Relaxed crystal structures

Cu2ScAlO4 (P63/mmc), relaxed in r2SCAN:
{"group": "P6_3/mmc", "cell": {"a": 2.923, "c": 22.615}, "sites": [["Cu", "4f", "1/3", "2/3", 0.1253], ["Sc", "2c", "1/3", "2/3", 0.25], ["Al", "2a", 0, 0, 0], ["O", "4e", 0, 0, 0.1945], ["O", "4f", "1/3", "2/3", 0.0417]]}

Cu2ScAlO4 (C2/c), relaxed in r2SCAN:
{"group": "C2/c", "cell": {"a": 11.808, "b": 6.102, "c": 5.219, "beta": 106.89}, "sites": [["Al", "4e", 0, 0.1191, 0.25], ["Sc", "4e", 0, 0.6314, 0.25], ["Cu", "8f", 0.249, 0.8738, 0.2361], ["O", "8f", 0.0863, 0.8936, 0.1251], ["O", "8f", 0.0889, 0.3546, 0.1597]]}

Cu2ScAlO4 (P312), relaxed in r2SCAN:
{"group": "P312", "cell": {"a": 5.252, "c": 11.318}, "sites": [["Sc", "1a", 0, 0, 0], ["Al", "1c", "1/3", "2/3", 0], ["Al", "1e", "2/3", "1/3", 0], ["Sc", "1b", 0, 0, 0.5], ["Al", "1d", "1/3", "2/3", 0.5], ["Sc", "1f", "2/3", "1/3", 0.5], ["O", "6l", 0.3591, 0.0001, 0.0852], ["O", "6l", 0.3332, 0.9739, 0.41], ["Cu", "6l", 0.3457, 0.9893, 0.2479]]}

CuScAlO4 (P2/c), relaxed in r2SCAN:
{"group": "P2/c", "cell": {"a": 8.23, "b": 6.631, "c": 5.646, "beta": 103.09}, "sites": [["Sc", "2e", 0, 0.1283, 0.25], ["Sc", "2e", 0, 0.6215, 0.25], ["Al", "4g", 0.3529, 0.1199, 0.0362], ["Cu", "4g", 0.3625, 0.6272, 0.0253], ["O", "4g", 0.1254, 0.1247, 0.9583], ["O", "4g", 0.1228, 0.6255, 0.9562], ["O", "4g", 0.3812, 0.095, 0.3588], ["O", "4g", 0.3944, 0.6484, 0.4088]]}

Cu2ScAlO4 (C2/m), relaxed in r2SCAN:
{"group": "C2/m", "cell": {"a": 11.44, "b": 15.205, "c": 5.238, "beta": 98.95}, "sites": [["Al", "2a", 0, 0, 0], ["Sc", "4h", 0, 0.1015, 0.5], ["Sc", "4g", 0, 0.2057, 0], ["Al", "4h", 0, 0.3055, 0.5], ["Al", "4g", 0, 0.4021, 0], ["Sc", "2d", 0, 0.5, 0.5], ["O", "4i", 0.0886, 0, 0.7219], ["O", "8j", 0.0891, 0.0947, 0.182], ["O", "8j", 0.0889, 0.2118, 0.6799], ["O", "8j", 0.0868, 0.3115, 0.2103], ["O", "8j", 0.086, 0.3953, 0.7102], ["O", "4i", 0.0863, 0.5, 0.17], ["Cu", "4i", 0.2509, 0, 0.7737], ["Cu", "8j", 0.2511, 0.0997, 0.2374], ["Cu", "8j", 0.2508, 0.2005, 0.7383]]}

Cu2ScAlO4 (P3), relaxed in r2SCAN:
{"group": "P3", "cell": {"a": 5.711, "c": 22.35}, "sites": [["Cu", "1c", "2/3", "1/3", 0], ["Cu", "3d", 0.1652, 0.3281, 0.0002], ["O", "1c", "2/3", "1/3", 0.0846], ["O", "3d", 0.1541, 0.3071, 0.0835], ["Sc", "1b", "1/3", "2/3", 0.1241], ["Al", "3d", 0.8336, 0.6667, 0.1282], ["O", "1a", 0, 0, 0.1731], ["O", "3d", 0.509, 0.0195, 0.1738], ["Cu", "3d", 0.4397, 0.0083, 0.2544], ["Cu", "1a", 0, 0, 0.2581], ["O", "3d", 0.331, -0.0006, 0.3325], ["Sc", "3d", 0.6659, -0.0002, 0.3796], ["O", "1a", 0, 0, 0.4208], ["O", "1b", "1/3", "2/3", 0.4209], ["O", "1c", "2/3", "1/3", 0.4209], ["Cu", "1a", 0, 0, 0.5029], ["Cu", "1b", "1/3", "2/3", 0.5029], ["Cu", "1c", "2/3", "1/3", 0.5028], ["O", "1a", 0, 0, 0.5835], ["O", "1b", "1/3", "2/3", 0.5833], ["O", "1c", "2/3", "1/3", 0.5833], ["Sc", "3d", 0.667, 0.0001, 0.6298], ["O", "3d", 0.3347, -0.0002, 0.6715], ["Cu", "3d", 0.4158, -0.0052, 0.7508], ["O", "1a", 0, 0, 0.8326], ["O", "3d", 0.4962, -0.0016, 0.8312], ["Al", "1b", "1/3", "2/3", 0.8747], ["Al", "3d", 0.837, 0.6718, 0.8731], ["O", "1c", "2/3", "1/3", 0.917], ["O", "3d", 0.1694, 0.3365, 0.9181]]}

Cu2ScAlO4 (P3), relaxed in r2SCAN:
{"group": "P3", "cell": {"a": 5.571, "c": 33.67}, "sites": [["Cu", "1c", "2/3", "1/3", 0], ["Cu", "3d", 0.1681, 0.3347, 0.0006], ["O", "1c", "2/3", "1/3", 0.0565], ["O", "3d", 0.1674, 0.3339, 0.0566], ["Al", "1b", "1/3", "2/3", 0.0847], ["Al", "3d", 0.8336, 0.667, 0.0846], ["O", "1a", 0, 0, 0.1145], ["O", "3d", 0.5, 0, 0.1149], ["Cu", "3d", 0.4415, -0.0004, 0.1687], ["Cu", "1a", 0, 0, 0.1707], ["O", "3d", 0.3337, 0, 0.2211], ["Sc", "3d", 0.6659, 0, 0.2528], ["O", "1a", 0, 0, 0.2816], ["O", "1b", "1/3", "2/3", 0.2819], ["O", "1c", "2/3", "1/3", 0.2819], ["Cu", "1a", 0, 0, 0.3361], ["Cu", "1b", "1/3", "2/3", 0.3363], ["Cu", "1c", "2/3", "1/3", 0.3363], ["O", "1a", 0, 0, 0.3899], ["O", "1b", "1/3", "2/3", 0.3901], ["O", "1c", "2/3", "1/3", 0.3901], ["Sc", "3d", 0.6668, 0.0001, 0.4212], ["O", "3d", 0.3333, -0.0001, 0.4504], ["Cu", "3d", 0.3335, 0.9871, 0.5048], ["O", "3d", 0.3335, 0.9756, 0.5586], ["Sc", "1a", 0, 0, 0.5886], ["Al", "1b", "1/3", "2/3", 0.587], ["Sc", "1c", "2/3", "1/3", 0.5887], ["O", "3d", 0.6402, 0.9734, 0.6153], ["Cu", "3d", 0.6459, 0.9761, 0.6698], ["O", "3d", 0.6445, 0.9746, 0.7237], ["Sc", "1a", 0, 0, 0.7545], ["Al", "1b", "1/3", "2/3", 0.7518], ["Sc", "1c", "2/3", "1/3", 0.753], ["O", "3d", 0.3351, 0.9734, 0.7804], ["Cu", "3d", 0.4269, 0.9956, 0.8334], ["O", "1a", 0, 0, 0.8882], ["O", "3d", 0.4974, -0.0011, 0.8874], ["Al", "1b", "1/3", "2/3", 0.9165], ["Al", "3d", 0.8366, 0.6715, 0.9154], ["O", "1c", "2/3", "1/3", 0.9452], ["O", "3d", 0.1686, 0.3357, 0.946]]}

Cu2ScAlO4 (Pbcn), relaxed in r2SCAN:
{"group": "Pbcn", "cell": {"a": 11.289, "b": 6.103, "c": 5.219}, "sites": [["Al", "4c", 0, 0.1191, 0.25], ["Sc", "4c", 0, 0.6313, 0.25], ["Cu", "8d", 0.249, 0.8731, 0.0846], ["O", "8d", 0.0864, 0.8937, 0.0685], ["O", "8d", 0.089, 0.3545, 0.1014]]}

Cu2ScAlO4 (C2/c), relaxed in r2SCAN:
{"group": "C2/c", "cell": {"a": 11.82, "b": 24.299, "c": 5.244, "beta": 107.05}, "sites": [["Al", "4e", 0, 0.0308, 0.25], ["Al", "4e", 0, 0.1532, 0.25], ["Sc", "4e", 0, 0.276, 0.25], ["Al", "4e", 0, 0.4043, 0.25], ["Sc", "4e", 0, 0.5318, 0.25], ["Sc", "4e", 0, 0.6588, 0.25], ["Al", "4e", 0, 0.7864, 0.25], ["Sc", "4e", 0, 0.9085, 0.25], ["O", "8f", 0.086, 0.0919, 0.166], ["O", "8f", 0.087, 0.2099, 0.1266], ["O", "8f", 0.0891, 0.3453, 0.1571], ["O", "8f", 0.0893, 0.463, 0.1563], ["O", "8f", 0.0888, 0.5954, 0.117], ["O", "8f", 0.0891, 0.7278, 0.1591], ["O", "8f", 0.0858, 0.8427, 0.1259], ["O", "8f", 0.0863, 0.9744, 0.1267], ["Cu", "8f", 0.249, 0.0934, 0.2724], ["Cu", "8f", 0.2491, 0.2191, 0.2373], ["Cu", "8f", 0.2512, 0.344, 0.2637], ["Cu", "8f", 0.2511, 0.4686, 0.2625]]}

Cu2ScAlO4 (P21/m), relaxed in r2SCAN:
{"group": "P2_1/m", "cell": {"a": 5.92, "b": 3.03, "c": 30.311, "beta": 95.11}, "sites": [["Cu", "2e", 0.0657, 0.25, 0.2722], ["Cu", "2e", 0.0993, 0.25, 0.8088], ["Cu", "2e", 0.4131, 0.25, 0.4546], ["Cu", "2e", 0.4205, 0.25, 0.9617], ["Cu", "2e", 0.7384, 0.25, 0.1146], ["Cu", "2e", 0.7565, 0.25, 0.6344], ["Sc", "2e", 0.0865, 0.25, 0.545], ["Sc", "2e", 0.4293, 0.25, 0.7249], ["Sc", "2e", 0.7429, 0.25, 0.3649], ["Al", "2e", 0.0796, 0.25, 0.0383], ["Al", "2e", 0.4014, 0.25, 0.1916], ["Al", "2e", 0.7603, 0.25, 0.8851], ["O", "2e", 0.0361, 0.25, 0.0988], ["O", "2e", 0.0346, 0.25, 0.6136], ["O", "2e", 0.1232, 0.25, 0.9779], ["O", "2e", 0.137, 0.25, 0.4764], ["O", "2e", 0.3485, 0.25, 0.252], ["O", "2e", 0.395, 0.25, 0.7937], ["O", "2e", 0.4413, 0.25, 0.1309], ["O", "2e", 0.4813, 0.25, 0.6564], ["O", "2e", 0.6906, 0.25, 0.4335], ["O", "2e", 0.7178, 0.25, 0.9455], ["O", "2e", 0.7939, 0.25, 0.2963], ["O", "2e", 0.8022, 0.25, 0.8244]]}

CuScO2 (P63/mmc), no spin, relaxed in r2SCAN:
{"group": "P6_3/mmc", "cell": {"a": 3.216, "c": 11.351}, "sites": [["Sc", "2a", 0, 0, 0], ["Cu", "2c", "1/3", "2/3", 0.25], ["O", "4f", "1/3", "2/3", 0.0896]]}
